Relaxed structures from a DFT study of these cases:
- HfCl4 adsorbed on a full inhibitor layer of butanethiol (bound by BuSH + OH* → C4H9S* + H2O; 5.6 per nm²) on Cu2O(100) with 5.6 bridging OH per nm² (a model of copper's native oxide)
- the reaction [C4H9S]* + HfCl4 → Cl* + [C4H9S]HfCl3 at a full inhibitor layer of butanethiol (bound by BuSH + OH* → C4H9S* + H2O; 5.6 per nm²) on Cu2O(100) with 5.6 bridging OH per nm² (a model of copper's native oxide)
- the reaction HfCl4 → HfCl3* + Cl* at a full inhibitor layer of butanethiol (bound by BuSH + OH* → C4H9S* + H2O; 5.6 per nm²) on Cu2O(100) with 5.6 bridging OH per nm² (a model of copper's native oxide)
- HfCl4 adsorbed on a full inhibitor layer of butanethiol (bound by BuSH + OH* → C4H9S* + H2O; 5.6 per nm²), less one molecule per cell, on Cu2O(100) with 5.6 bridging OH per nm² (a model of copper's native oxide)
- the reaction HfCl4 → HfCl3* + Cl* at a full inhibitor layer of butanethiol (bound by BuSH + OH* → C4H9S* + H2O; 5.6 per nm²), less one molecule per cell, on Cu2O(100) with 5.6 bridging OH per nm² (a model of copper's native oxide)
- the reaction O-H* + HfCl4 → O-HfCl3* + HCl at a full inhibitor layer of butanethiol (bound by BuSH + OH* → C4H9S* + H2O; 5.6 per nm²), less one molecule per cell, on Cu2O(100) with 5.6 bridging OH per nm² (a model of copper's native oxide)
- the reaction [C4H9S]* + HfCl4 → Cl* + [C4H9S]HfCl3 at a full inhibitor layer of butanethiol (bound by BuSH + OH* → C4H9S* + H2O; 5.6 per nm²), less one molecule per cell, on Cu2O(100) with 5.6 bridging OH per nm² (a model of copper's native oxide)

They can include metastable forms and reference structures, such as a clean host or a free molecule. Learned potentials proposed many of the starting structures, and made any amorphous part.

A slab (C28Cu64H72O33S7), relaxed in r2SCAN+rVV10 with the first 56 atoms held:
204
Lattice="11.9648 0 0 0 11.9648 0 0 0 27.5" pbc="T T F"
H 2.984 0.804 6.008
H 8.967 0.816 6.012
H 5.975 3.802 6.002
H 11.955 3.81 6.005
H 2.991 6.791 6.003
H 8.97 6.787 6
H 5.982 9.79 6.003
H 11.963 9.783 6.015
O 5.976 2.989 6.521
O 11.957 2.994 6.521
O 2.989 5.976 6.522
O 8.971 5.975 6.521
O 5.98 8.975 6.521
O 11.962 8.967 6.53
O 2.984 11.954 6.526
O 8.966 11.963 6.525
Cu 1.565 0.014 7.71
Cu 4.402 0.014 7.711
Cu 7.549 0.019 7.711
Cu 10.384 0.017 7.71
Cu 1.411 3.013 7.706
Cu 4.558 3.011 7.706
Cu 7.394 3.013 7.707
Cu 10.54 3.014 7.707
Cu 1.57 6.001 7.706
Cu 4.406 5.999 7.708
Cu 7.552 5.999 7.706
Cu 10.388 6.001 7.708
Cu 1.416 8.988 7.714
Cu 4.563 8.997 7.706
Cu 7.397 8.995 7.708
Cu 10.542 8.988 7.713
O 5.975 0.001 8.656
O 2.984 2.989 8.651
O 8.967 2.991 8.653
O 5.98 5.982 8.652
O 11.962 5.983 8.652
O 2.992 8.972 8.655
O 8.968 8.971 8.656
O 11.957 11.963 8.655
Cu 2.983 1.487 9.713
Cu 5.978 1.505 9.71
Cu 8.969 1.488 9.714
Cu 11.959 1.503 9.708
Cu 2.985 4.491 9.708
Cu 5.98 4.481 9.716
Cu 8.97 4.493 9.71
Cu 11.96 4.482 9.714
Cu 2.989 7.469 9.715
Cu 5.978 7.486 9.708
Cu 8.969 7.469 9.718
Cu 11.961 7.485 9.71
Cu 2.986 10.476 9.71
Cu 5.977 10.463 9.717
Cu 8.969 10.476 9.71
Cu 11.958 10.46 9.715
O 5.939 2.99 10.782
O 11.947 2.99 10.783
O 3.005 5.978 10.793
O 8.989 5.978 10.791
O 0.032 8.97 10.798
O 5.98 8.969 10.797
O 2.982 11.962 10.795
O 8.991 11.962 10.787
Cu 7.437 2.99 11.838
Cu 10.49 5.989 11.849
Cu 1.514 0 11.897
Cu 1.461 2.978 11.86
Cu 4.447 2.973 11.857
Cu 10.462 2.984 11.856
Cu 1.533 5.986 11.888
Cu 4.502 5.978 11.859
Cu 7.515 5.972 11.884
Cu 1.523 8.991 11.875
Cu 4.517 8.978 11.912
Cu 7.487 8.966 11.851
Cu 10.511 8.972 11.877
Cu 7.512 11.945 11.868
Cu 4.48 11.952 11.857
Cu 10.477 11.962 11.863
O 11.963 0.011 12.927
O 2.946 2.959 12.913
O 8.94 2.981 12.872
O 0.015 5.992 12.912
O 6.003 5.973 12.914
O 8.992 8.977 12.898
O 5.995 11.931 12.89
O 3.006 9.015 12.954
Cu 9.094 1.41 13.849
Cu 6.029 1.544 13.825
Cu 5.986 4.375 13.829
Cu 9.189 4.545 13.839
Cu 3.11 1.393 13.917
Cu 0.139 1.571 13.939
Cu 0.11 4.412 13.902
Cu 3.14 4.535 13.891
Cu 3.149 7.407 13.895
Cu 9.107 7.406 13.895
Cu 0.2 7.545 13.919
Cu 6.122 7.569 13.882
Cu 0.175 10.409 13.909
Cu 6.137 10.371 13.898
Cu 9.078 10.546 13.908
Cu 3.175 10.589 13.956
O 6.06 2.955 15.021
S 9.486 0.034 15.416
S 0.559 3.015 15.448
S 9.48 5.95 15.407
S 3.636 5.963 15.389
S 0.61 8.989 15.431
S 6.606 8.965 15.423
S 3.619 0.049 15.493
H 5.228 2.926 15.514
H 7.089 5.935 15.771
H 10.244 8.8 16.076
H 7.151 11.845 16.086
H 10.216 2.79 16.157
H 1.368 5.731 16.216
H 4.304 8.775 16.168
H 1.311 11.78 16.204
C 7.954 5.824 16.431
H 7.899 3.686 16.508
C 8.076 0.152 16.603
C 11.167 9.016 16.62
C 2.239 0.074 16.719
C 11.142 3.059 16.67
C 2.325 5.979 16.682
C 5.245 9.022 16.667
H 8.007 1.203 16.891
H 11.055 4.101 16.989
H 2.266 7.006 17.047
H 11.099 10.042 16.99
H 5.184 10.06 16.996
H 2.158 1.109 17.055
H 7.967 6.691 17.095
C 7.86 4.527 17.209
H 5.729 4.695 17.291
H 11.436 7.014 17.323
H 2.715 3.992 17.384
H 11.446 1.102 17.486
H 5.478 7.051 17.471
H 2.571 10.072 17.501
H 8.322 10.178 17.476
C 11.381 8.023 17.745
C 11.418 2.138 17.842
C 2.673 5.008 17.795
C 5.524 8.084 17.827
C 8.328 11.223 17.805
H 6.23 2.333 17.911
H 8.711 4.428 17.891
C 2.513 11.098 17.877
C 6.548 4.474 17.985
H 3.675 5.236 18.177
H 9.294 8.022 18.249
H 0.378 8.216 18.235
H 6.546 8.247 18.191
H 9.331 11.422 18.2
H 0.444 2.358 18.254
H 3.49 11.333 18.316
H 9.381 2.054 18.535
H 0.462 10.959 18.509
H 6.294 11.262 18.514
H 0.67 4.829 18.559
H 3.522 8.133 18.611
C 6.296 3.132 18.655
H 6.541 5.272 18.736
C 10.255 8.089 18.771
C 10.372 2.279 18.945
C 1.671 5.06 18.942
C 7.301 11.429 18.914
C 4.543 8.288 18.976
C 1.435 11.199 18.952
H 7.328 0.509 19.239
H 5.362 3.138 19.222
H 1.362 0.273 19.291
H 7.103 2.879 19.348
H 10.334 3.324 19.273
H 10.302 6 19.338
H 1.617 6.084 19.329
H 10.264 9.07 19.26
H 4.59 9.331 19.306
H 2.112 3.077 19.704
H 10.691 0.33 19.849
C 10.349 6.984 19.814
H 1.729 9.241 19.849
H 7.521 9.466 19.815
H 4.712 6.318 19.874
C 10.652 1.382 20.144
C 2.03 4.104 20.071
C 1.69 10.291 20.148
C 7.545 10.518 20.11
C 4.811 7.368 20.159
H 11.293 7.038 20.363
H 2.993 4.37 20.516
H 9.535 7.046 20.539
H 5.823 7.51 20.546
H 11.613 1.629 20.603
H 2.641 10.53 20.629
H 8.524 10.712 20.554
H 9.879 1.486 20.908
H 1.28 4.118 20.864
H 0.901 10.395 20.897
H 6.79 10.665 20.885
H 4.111 7.558 20.976

A slab (C28Cl4Cu64H72HfO33S7), relaxed in r2SCAN+rVV10 with the first 56 atoms held:
209
Lattice="11.9648 0 0 0 11.9648 0 0 0 32.5" pbc="T T F"
H 2.984 0.804 6.008
H 8.967 0.816 6.012
H 5.975 3.802 6.002
H 11.955 3.81 6.005
H 2.991 6.791 6.003
H 8.97 6.787 6
H 5.982 9.79 6.003
H 11.963 9.783 6.015
O 5.976 2.989 6.521
O 11.957 2.994 6.521
O 2.989 5.976 6.522
O 8.971 5.975 6.521
O 5.98 8.975 6.521
O 11.962 8.967 6.53
O 2.984 11.954 6.526
O 8.966 11.963 6.525
Cu 1.565 0.014 7.71
Cu 4.402 0.014 7.711
Cu 7.549 0.019 7.711
Cu 10.384 0.017 7.71
Cu 1.411 3.013 7.706
Cu 4.558 3.011 7.706
Cu 7.394 3.013 7.707
Cu 10.54 3.014 7.707
Cu 1.57 6.001 7.707
Cu 4.406 5.999 7.708
Cu 7.552 5.999 7.706
Cu 10.388 6.001 7.708
Cu 1.416 8.988 7.714
Cu 4.563 8.997 7.707
Cu 7.397 8.995 7.708
Cu 10.542 8.988 7.713
O 5.975 0.001 8.656
O 2.984 2.989 8.651
O 8.967 2.991 8.653
O 5.98 5.982 8.652
O 11.962 5.983 8.652
O 2.992 8.972 8.655
O 8.968 8.971 8.656
O 11.957 11.963 8.655
Cu 2.983 1.487 9.713
Cu 5.978 1.505 9.71
Cu 8.969 1.488 9.714
Cu 11.959 1.503 9.708
Cu 2.985 4.491 9.708
Cu 5.98 4.481 9.716
Cu 8.97 4.493 9.71
Cu 11.96 4.482 9.714
Cu 2.989 7.469 9.715
Cu 5.978 7.486 9.708
Cu 8.969 7.469 9.718
Cu 11.961 7.485 9.71
Cu 2.986 10.476 9.71
Cu 5.977 10.463 9.717
Cu 8.969 10.476 9.71
Cu 11.958 10.46 9.715
O 8.958 0.003 10.782
O 5.993 2.99 10.798
O 11.796 2.988 10.785
O 3.066 5.973 10.794
O 8.994 5.979 10.791
O 0.096 8.972 10.796
O 5.936 8.974 10.787
O 3.026 11.958 10.785
Cu 4.534 0.007 11.836
Cu 1.371 3.027 11.777
Cu 4.423 3.031 11.773
Cu 10.51 6.017 11.827
Cu 7.46 8.969 11.798
Cu 10.547 8.978 11.835
Cu 1.512 11.946 11.823
Cu 10.456 11.936 11.827
Cu 7.505 0.06 11.889
Cu 10.347 3.088 11.928
Cu 1.573 5.981 11.863
Cu 4.561 5.967 11.874
Cu 7.545 5.977 11.912
Cu 1.575 8.807 11.896
Cu 4.508 8.831 11.927
Cu 7.427 3.077 11.956
O 2.887 3.1 12.787
O 8.984 8.979 12.797
O 11.959 11.862 12.846
O 6.012 0.074 12.93
O 0.049 6.092 12.867
O 6.053 5.953 12.966
O 3.046 8.582 12.997
O 8.89 3.2 13.067
Cu 2.917 1.442 13.683
Cu 0.13 1.46 13.845
Cu 9.205 1.524 13.841
Cu 5.596 1.633 13.82
Cu 5.632 4.375 13.807
Cu 0.286 10.268 13.78
Cu 6.227 10.429 13.846
Cu 9.1 10.522 13.846
Cu 0.165 4.518 13.857
Cu 9.313 7.498 13.873
Cu 3.115 10.203 13.911
Cu 2.879 4.583 13.974
Cu 9.335 4.823 13.958
Cu 6.227 7.483 14.006
Cu 0.071 7.618 13.985
Cu 3.3 7.082 14.089
O 5.141 3.016 14.948
S 3.487 11.908 15.107
H 8.104 2.545 15.202
S 0.624 2.972 15.249
S 9.68 0.015 15.28
S 6.779 9.027 15.35
S 10.066 6.248 15.426
S 0.878 9.009 15.403
S 3.51 5.704 15.747
H 10.347 2.98 16.128
Cl 7.835 3.468 16.149
H 1.303 11.629 16.085
H 7.465 11.786 16.234
H 4.56 9.023 16.334
H 10.641 9.131 16.384
C 2.262 0.015 16.472
H 1.444 6.692 16.465
C 11.328 3.086 16.588
H 7.948 6.353 16.632
C 8.445 0.058 16.65
H 2.165 1.072 16.704
C 5.554 9.284 16.707
Hf 5.001 3.37 16.831
C 11.641 9.368 16.751
H 1.546 4.968 16.867
C 2.078 5.918 16.893
C 8.982 6.58 16.897
H 5.565 10.36 16.904
H 11.685 10.447 16.916
H 8.423 1.088 17.003
H 11.408 4.108 16.964
H 9.049 7.659 17.055
H 11.347 1.069 17.331
H 2.644 10.128 17.496
H 8.748 10.058 17.463
C 11.527 2.082 17.707
H 5.784 7.418 17.731
C 2.716 11.203 17.694
Cl 5.694 1.337 17.783
C 8.823 11.1 17.794
Cl 2.939 3.069 17.931
H 11.785 7.545 17.854
C 5.923 8.482 17.939
H 3.769 11.422 17.889
H 0.597 2.114 18.047
H 9.169 4.761 18.024
C 0.014 8.608 18.021
C 9.432 5.816 18.13
H 9.869 11.274 18.059
H 10.524 5.851 18.218
H 6.986 8.621 18.165
H 1.083 8.703 18.233
Cl 6.048 4.899 18.316
C 2.553 6.246 18.301
H 2.737 7.322 18.384
H 3.513 5.763 18.494
H 9.562 2.328 18.583
H 6.899 11.159 18.736
H 0.834 11.443 18.71
C 10.613 2.388 18.892
H 4.031 8.838 18.888
C 1.898 11.587 18.922
H 10.112 9.031 18.973
C 7.937 11.339 19.016
H 2.027 0.693 19.101
C 5.091 8.891 19.15
H 10.776 3.426 19.199
H 1.347 4.734 19.23
C 11.173 9.113 19.212
H 7.988 0.434 19.285
H 0.628 6.327 19.275
H 7.737 6.498 19.268
H 11.363 10.183 19.337
C 1.573 5.794 19.38
C 8.808 6.363 19.413
H 5.284 9.943 19.384
H 9.215 7.355 19.618
H 10.711 0.424 19.814
H 8.207 9.427 20.02
H 2.22 9.742 20.027
C 10.862 1.473 20.082
H 5.118 6.982 20.18
C 8.275 10.495 20.237
C 2.29 10.822 20.177
H 11.889 1.574 20.442
H 8.57 4.475 20.441
C 5.356 8.03 20.377
H 11.214 7.348 20.489
C 11.456 8.41 20.531
H 3.321 11.046 20.462
C 9.046 5.445 20.603
H 9.282 10.697 20.605
H 6.406 8.08 20.676
H 10.114 5.268 20.763
C 2.137 6.001 20.778
H 0.541 8.498 20.812
H 10.189 1.704 20.909
H 3.031 5.39 20.925
H 2.422 7.044 20.938
H 7.576 10.708 21.049
H 1.645 11.084 21.019
H 4.753 8.358 21.226
H 10.859 8.849 21.335
H 1.412 5.731 21.548
H 8.638 5.871 21.522

A slab (C28Cl3Cu64H71HfO33S7), relaxed in r2SCAN+rVV10 with the first 56 atoms held:
207
Lattice="11.9648 0 0 0 11.9648 0 0 0 32.5" pbc="T T F"
H 2.984 0.804 6.008
H 8.967 0.816 6.012
H 5.975 3.802 6.002
H 11.955 3.81 6.005
H 2.991 6.791 6.003
H 8.97 6.787 6
H 5.982 9.79 6.003
H 11.963 9.783 6.015
O 5.976 2.989 6.521
O 11.957 2.994 6.521
O 2.989 5.976 6.522
O 8.971 5.975 6.521
O 5.98 8.975 6.521
O 11.962 8.967 6.53
O 2.984 11.954 6.526
O 8.966 11.963 6.525
Cu 1.565 0.014 7.71
Cu 4.402 0.014 7.711
Cu 7.549 0.019 7.711
Cu 10.384 0.017 7.71
Cu 1.411 3.013 7.706
Cu 4.558 3.011 7.706
Cu 7.394 3.013 7.707
Cu 10.54 3.014 7.707
Cu 1.57 6.001 7.707
Cu 4.406 5.999 7.708
Cu 7.552 5.999 7.706
Cu 10.388 6.001 7.708
Cu 1.416 8.988 7.714
Cu 4.563 8.997 7.707
Cu 7.397 8.995 7.708
Cu 10.542 8.988 7.713
O 5.975 0.001 8.656
O 2.984 2.989 8.651
O 8.967 2.991 8.653
O 5.98 5.982 8.652
O 11.962 5.983 8.652
O 2.992 8.972 8.655
O 8.968 8.971 8.656
O 11.957 11.963 8.655
Cu 2.983 1.487 9.713
Cu 5.978 1.505 9.71
Cu 8.969 1.488 9.714
Cu 11.959 1.503 9.708
Cu 2.985 4.491 9.708
Cu 5.98 4.481 9.716
Cu 8.97 4.493 9.71
Cu 11.96 4.482 9.714
Cu 2.989 7.469 9.715
Cu 5.978 7.486 9.708
Cu 8.969 7.469 9.718
Cu 11.961 7.485 9.71
Cu 2.986 10.476 9.71
Cu 5.977 10.463 9.717
Cu 8.969 10.476 9.71
Cu 11.958 10.46 9.715
O 8.959 0.002 10.781
O 5.999 2.991 10.794
O 11.823 2.988 10.789
O 3.03 5.971 10.794
O 8.997 5.979 10.792
O 0.113 8.97 10.799
O 5.925 8.975 10.788
O 3.034 11.96 10.784
Cu 1.39 3.016 11.796
Cu 4.46 3.029 11.807
Cu 10.507 6.019 11.836
Cu 7.455 8.975 11.794
Cu 10.559 8.972 11.836
Cu 1.537 11.937 11.838
Cu 10.47 11.927 11.814
Cu 4.521 0.015 11.86
Cu 7.504 0.039 11.891
Cu 7.44 3.085 11.938
Cu 10.374 3.092 11.936
Cu 1.557 5.979 11.886
Cu 4.522 5.985 11.866
Cu 7.521 6.023 11.871
Cu 1.588 8.841 11.914
Cu 4.503 8.859 11.942
O 2.915 3.084 12.802
O 8.986 8.978 12.783
O 0.011 11.868 12.838
O 6.006 0.077 12.932
O 6.026 6.041 12.924
O 0.035 6.083 12.889
O 8.897 3.204 13.049
O 3.052 8.647 13.036
Cu 0.058 1.472 13.842
Cu 3 1.476 13.754
Cu 5.824 1.683 13.815
Cu 5.867 4.458 13.828
Cu 0.294 10.295 13.797
Cu 9.079 10.529 13.822
Cu 9.216 1.55 13.851
Cu 0.111 4.498 13.86
Cu 9.291 7.507 13.873
Cu 3.146 10.308 13.895
Cu 6.221 10.445 13.869
Cu 2.893 4.556 13.972
Cu 9.254 4.744 14.048
Cu 0.067 7.628 13.972
Cu 6.215 7.559 13.981
Cu 3.262 7.085 14.058
O 5.644 3.078 15.001
S 3.509 11.957 15.192
S 9.673 0.015 15.255
S 0.511 2.966 15.276
S 9.968 6.22 15.428
S 0.848 9.009 15.41
S 6.758 9.053 15.386
S 3.48 5.69 15.721
H 10.198 2.957 16.106
H 1.301 11.574 16.083
H 7.436 11.875 16.172
H 10.59 9.134 16.349
H 4.528 9.029 16.354
C 2.223 0.015 16.503
H 1.431 6.69 16.452
C 8.414 0.14 16.597
C 11.178 3.078 16.579
H 2.059 1.065 16.728
Hf 4.873 3.42 16.723
H 7.892 6.496 16.657
C 5.519 9.291 16.734
C 11.585 9.36 16.736
H 8.404 1.186 16.906
H 11.244 4.103 16.949
H 1.517 4.965 16.864
C 2.058 5.91 16.879
C 8.943 6.62 16.913
H 5.524 10.363 16.945
H 11.629 10.436 16.914
H 9.118 7.683 17.097
H 11.228 1.068 17.337
H 8.684 10.151 17.43
H 2.657 10.152 17.548
Cl 5.708 1.473 17.748
C 11.394 2.086 17.706
H 5.747 7.414 17.737
C 2.678 11.231 17.742
H 11.702 7.525 17.827
C 8.76 11.192 17.763
Cl 2.853 3.051 17.937
H 9.03 4.747 17.949
H 0.468 2.137 18.033
Cl 6.211 4.852 17.978
C 5.894 8.475 17.956
C 11.895 8.587 18.005
H 9.804 11.356 18.043
H 3.716 11.496 17.963
C 9.337 5.783 18.116
H 10.429 5.771 18.222
H 6.961 8.603 18.168
H 0.996 8.678 18.239
C 2.557 6.253 18.276
H 2.759 7.327 18.336
H 3.513 5.757 18.467
H 9.437 2.306 18.607
H 6.826 11.252 18.691
H 0.763 11.395 18.714
C 10.491 2.388 18.898
H 10.009 8.994 18.93
C 1.816 11.579 18.95
H 4.021 8.825 18.951
C 7.865 11.423 18.979
H 1.899 0.689 19.134
H 10.64 3.43 19.193
H 0.634 6.365 19.243
C 5.087 8.866 19.19
C 11.067 9.086 19.183
H 7.919 0.512 19.267
H 1.355 4.772 19.255
H 7.646 6.44 19.279
H 11.244 10.158 19.308
C 1.579 5.837 19.37
C 8.719 6.303 19.412
H 5.292 9.911 19.444
H 9.121 7.294 19.631
H 10.651 0.435 19.837
H 8.12 9.491 19.949
C 10.776 1.489 20.094
H 2.169 9.74 20.052
H 5.16 6.927 20.156
C 8.194 10.555 20.186
C 2.213 10.821 20.207
H 11.803 1.622 20.443
H 8.498 4.398 20.417
C 5.377 7.972 20.388
H 11.133 7.319 20.457
C 11.344 8.388 20.506
H 3.236 11.067 20.501
C 8.966 5.37 20.589
H 9.203 10.742 20.557
H 10.036 5.199 20.743
H 6.427 8.036 20.681
C 2.137 6.096 20.761
H 0.422 8.504 20.805
H 10.104 1.71 20.927
H 3.034 5.497 20.934
H 2.414 7.146 20.888
H 7.497 10.757 21.002
H 1.554 11.064 21.044
H 4.773 8.258 21.252
H 10.722 8.808 21.3
H 1.41 5.847 21.537
H 8.56 5.782 21.514

A slab (C28Cu64H72O33S7), relaxed in r2SCAN+rVV10 with the first 56 atoms held:
204
Lattice="11.9648 0 0 0 11.9648 0 0 0 27.5" pbc="T T F"
H 2.984 0.804 6.008
H 8.967 0.816 6.012
H 5.975 3.802 6.002
H 11.955 3.81 6.005
H 2.991 6.791 6.003
H 8.97 6.787 6
H 5.982 9.79 6.003
H 11.963 9.783 6.015
O 5.976 2.989 6.521
O 11.957 2.994 6.521
O 2.989 5.976 6.522
O 8.971 5.975 6.521
O 5.98 8.975 6.521
O 11.962 8.967 6.53
O 2.984 11.954 6.526
O 8.966 11.963 6.525
Cu 1.565 0.014 7.71
Cu 4.402 0.014 7.711
Cu 7.549 0.019 7.711
Cu 10.384 0.017 7.71
Cu 1.411 3.013 7.706
Cu 4.558 3.011 7.706
Cu 7.394 3.013 7.707
Cu 10.54 3.014 7.707
Cu 1.57 6.001 7.706
Cu 4.406 5.999 7.708
Cu 7.552 5.999 7.706
Cu 10.388 6.001 7.708
Cu 1.416 8.988 7.714
Cu 4.563 8.997 7.706
Cu 7.397 8.995 7.708
Cu 10.542 8.988 7.713
O 5.975 0.001 8.656
O 2.984 2.989 8.651
O 8.967 2.991 8.653
O 5.98 5.982 8.652
O 11.962 5.983 8.652
O 2.992 8.972 8.655
O 8.968 8.971 8.656
O 11.957 11.963 8.655
Cu 2.983 1.487 9.713
Cu 5.978 1.505 9.71
Cu 8.969 1.488 9.714
Cu 11.959 1.503 9.708
Cu 2.985 4.491 9.708
Cu 5.98 4.481 9.716
Cu 8.97 4.493 9.71
Cu 11.96 4.482 9.714
Cu 2.989 7.469 9.715
Cu 5.978 7.486 9.708
Cu 8.969 7.469 9.718
Cu 11.961 7.485 9.71
Cu 2.986 10.476 9.71
Cu 5.977 10.463 9.717
Cu 8.969 10.476 9.71
Cu 11.958 10.46 9.715
O 9.003 0 10.788
O 5.951 2.99 10.783
O 11.938 2.991 10.786
O 2.999 5.977 10.791
O 8.972 5.978 10.79
O 0.035 8.969 10.798
O 5.968 8.969 10.796
O 3.008 11.96 10.796
Cu 1.466 2.941 11.847
Cu 7.443 2.993 11.848
Cu 10.469 6.01 11.849
Cu 7.479 8.987 11.844
Cu 10.503 11.948 11.846
Cu 4.458 2.946 11.853
Cu 10.46 2.989 11.874
Cu 1.522 5.998 11.878
Cu 4.488 5.964 11.865
Cu 7.496 5.973 11.879
Cu 1.523 8.982 11.883
Cu 4.513 8.969 11.923
Cu 10.51 8.986 11.875
Cu 1.533 11.949 11.887
Cu 4.505 11.941 11.862
Cu 7.528 11.945 11.874
O 2.955 2.882 12.901
O 8.939 3.005 12.897
O 0.001 6.038 12.898
O 5.989 5.961 12.916
O 8.985 9.027 12.89
O 0.021 11.923 12.917
O 6.018 11.92 12.903
O 3.005 8.991 12.97
Cu 6.039 1.53 13.843
Cu 0.184 4.431 13.823
Cu 5.978 4.363 13.83
Cu 3.099 4.5 13.838
Cu 6.149 7.589 13.822
Cu 3.192 1.328 13.916
Cu 0.058 1.522 13.932
Cu 9.137 1.479 13.931
Cu 9.18 4.569 13.867
Cu 3.126 7.407 13.949
Cu 9.088 7.453 13.891
Cu 0.166 7.575 13.935
Cu 0.213 10.346 13.901
Cu 9.182 10.612 13.859
Cu 6.093 10.39 13.963
Cu 3.21 10.539 13.997
O 6.065 2.948 15.029
S 0.651 3.005 15.332
S 9.676 0.05 15.398
S 3.59 5.896 15.376
S 9.459 6.002 15.41
S 6.669 8.936 15.397
S 3.673 -0.001 15.525
H 5.234 2.917 15.522
S 0.617 8.968 15.483
H 7.072 6.021 15.77
H 10.219 8.932 16.03
H 1.34 11.844 16.188
H 1.369 6.158 16.33
H 7.458 0.26 16.386
H 10.437 2.924 16.4
C 7.932 5.902 16.436
H 4.453 9.015 16.392
H 7.865 3.763 16.517
C 11.129 9.12 16.606
C 2.271 0.089 16.72
C 11.417 3.302 16.701
C 2.305 5.724 16.689
C 5.432 8.673 16.738
C 8.411 11.813 16.729
H 11.341 4.387 16.802
H 2.159 4.648 16.806
H 5.379 7.593 16.887
H 11.108 10.164 16.928
H 8.285 10.736 16.851
H 2.238 1.127 17.055
H 7.955 6.772 17.099
C 7.812 4.607 17.214
H 5.68 4.795 17.229
H 11.177 7.145 17.43
H 2.453 10.073 17.52
H 6.176 2.419 17.829
C 11.222 8.18 17.789
H 8.891 1.579 17.912
H 11.804 1.583 17.93
H 8.644 4.505 17.92
C 6.474 4.558 17.947
H 2.717 7.44 17.92
H 5.765 10.463 17.879
C 2.468 11.106 17.887
C 8.884 0.489 18.021
C 11.903 2.671 17.992
C 2.765 6.348 17.994
C 5.866 9.379 18.009
H 1.009 2.877 18.116
H 9.921 0.188 18.215
H 3.816 6.093 18.168
H 9.139 8.441 18.228
H 6.932 9.187 18.181
H 0.225 8.304 18.289
H 3.455 11.272 18.334
H 0.404 11.159 18.493
C 6.195 3.207 18.588
H 6.445 5.35 18.708
C 10.089 8.436 18.777
H 6.991 0.419 19.047
H 0.893 6.152 19.048
H 4.011 9.029 19.045
C 1.391 11.297 18.951
H 10.092 2.984 19.116
H 5.232 3.2 19.106
C 8.019 0.08 19.209
C 11.16 3.204 19.212
H 11.247 4.296 19.231
H 1.946 4.761 19.182
C 1.939 5.857 19.18
C 5.082 8.911 19.231
H 10.199 9.442 19.2
H 1.419 0.368 19.305
H 6.966 2.948 19.318
H 7.976 10.953 19.252
H 5.25 7.837 19.368
H 9.88 6.399 19.482
H 1.49 9.308 19.805
C 10.032 7.401 19.892
C 1.543 10.349 20.132
H 5.289 10.733 20.391
C 8.542 0.611 20.536
H 11.608 1.537 20.524
H 8.613 1.701 20.533
C 11.69 2.626 20.516
C 2.466 6.366 20.514
H 10.966 7.387 20.461
H 2.48 7.458 20.547
C 5.466 9.659 20.5
H 9.218 7.604 20.591
H 2.507 10.489 20.629
H 9.541 0.22 20.743
H 0.781 2.878 20.653
H 3.491 6.024 20.681
H 6.526 9.524 20.731
H 0.758 10.503 20.875
H 1.855 6.014 21.347
H 7.892 0.321 21.364
H 11.14 3.007 21.378
H 4.89 9.309 21.359
